Relaxed structures: R-3m SnSb2Te4(0001) on Pbam Bi2Al4O9(010)

8 cells of SnSb2Te4(0001) on 3 of Bi2Al4O9(010), with [10-10] along [100]; the film is strained by +2.5% and −1.7% in the plane and −0.3% along its normal. The learned potential PET-MAD placed the film on the substrate, for up to three pairs of terminations. DFT then relaxed up to 6 Å on each side of the interface, with the rest of the substrate held and the rest of the film rigid, and the same atoms of each slab alone.

The strained slab of R-3m SnSb2Te4(0001) alone (32 Sb, 16 Sn and 64 Te atoms), relaxed in r2SCAN+rVV10:
112
Lattice="0 7.6954 0 -17.0299 0 0 0 0 38.4" pbc="T T F"
Te -13.296 0.112 6.684
Te -9.039 0.11 6.683
Te -4.781 0.112 6.681
Te -0.523 0.111 6.683
Te -15.421 3.958 6.68
Te -11.167 3.957 6.681
Te -6.911 3.959 6.681
Te -2.651 3.961 6.684
Sb -15.427 1.424 8.334
Sb -11.166 1.424 8.335
Sb -6.911 1.424 8.335
Sb -2.652 1.425 8.334
Sb -13.295 5.271 8.334
Sb -9.04 5.271 8.335
Sb -4.782 5.273 8.334
Sb -0.52 5.27 8.333
Te -13.299 2.757 10.308
Te -9.041 2.757 10.31
Te -4.784 2.757 10.309
Te -0.527 2.758 10.309
Te -15.427 6.607 10.309
Te -11.169 6.605 10.309
Te -6.914 6.605 10.309
Te -2.654 6.605 10.308
Sn -13.296 0.252 12.171
Sn -9.039 0.252 12.171
Sn -4.781 0.252 12.171
Sn -0.524 0.252 12.171
Sn -15.425 4.099 12.171
Sn -11.168 4.099 12.171
Sn -6.91 4.099 12.171
Sn -2.653 4.099 12.171
Te -15.425 1.545 14.046
Te -11.168 1.545 14.046
Te -6.91 1.545 14.046
Te -2.652 1.545 14.046
Te -13.296 5.393 14.046
Te -9.039 5.393 14.046
Te -4.781 5.393 14.046
Te -0.524 5.393 14.046
Sb -13.296 2.847 16.018
Sb -9.038 2.847 16.018
Sb -4.781 2.847 16.018
Sb -0.523 2.847 16.018
Sb -15.424 6.695 16.018
Sb -11.167 6.695 16.018
Sb -6.909 6.695 16.018
Sb -2.652 6.695 16.018
Te -13.296 0.299 17.666
Te -9.038 0.299 17.666
Te -4.781 0.299 17.666
Te -0.523 0.299 17.666
Te -15.424 4.146 17.666
Te -11.167 4.146 17.666
Te -6.909 4.146 17.666
Te -2.652 4.146 17.666
Te -15.424 1.482 20.73
Te -11.167 1.482 20.73
Te -6.909 1.482 20.73
Te -2.652 1.482 20.73
Te -13.296 5.33 20.73
Te -9.038 5.33 20.73
Te -4.781 5.33 20.73
Te -0.523 5.33 20.73
Sb -13.295 2.783 22.379
Sb -9.038 2.783 22.379
Sb -4.78 2.783 22.379
Sb -0.523 2.783 22.379
Sb -15.424 6.631 22.379
Sb -11.167 6.631 22.379
Sb -6.909 6.631 22.379
Sb -2.652 6.631 22.379
Te -13.296 0.239 24.352
Te -9.039 0.239 24.352
Te -4.781 0.239 24.352
Te -0.524 0.239 24.352
Te -15.425 4.086 24.352
Te -11.168 4.086 24.352
Te -6.91 4.086 24.352
Te -2.653 4.086 24.352
Sn -15.425 1.534 26.226
Sn -11.168 1.534 26.226
Sn -6.91 1.534 26.226
Sn -2.653 1.534 26.226
Sn -13.296 5.382 26.226
Sn -9.039 5.382 26.226
Sn -4.781 5.382 26.226
Sn -0.524 5.382 26.226
Te -13.298 2.873 28.089
Te -9.041 2.873 28.089
Te -4.783 2.873 28.089
Te -0.526 2.873 28.089
Te -15.427 6.721 28.089
Te -11.17 6.721 28.089
Te -6.912 6.721 28.089
Te -2.655 6.721 28.089
Sb -13.292 0.366 30.065
Sb -9.034 0.366 30.065
Sb -4.777 0.366 30.065
Sb -0.519 0.366 30.065
Sb -15.42 4.214 30.065
Sb -11.163 4.214 30.065
Sb -6.905 4.214 30.065
Sb -2.648 4.214 30.065
Te -15.422 1.674 31.72
Te -11.164 1.674 31.72
Te -6.907 1.674 31.72
Te -2.65 1.674 31.72
Te -13.293 5.521 31.72
Te -9.036 5.521 31.72
Te -4.778 5.521 31.72
Te -0.521 5.521 31.72
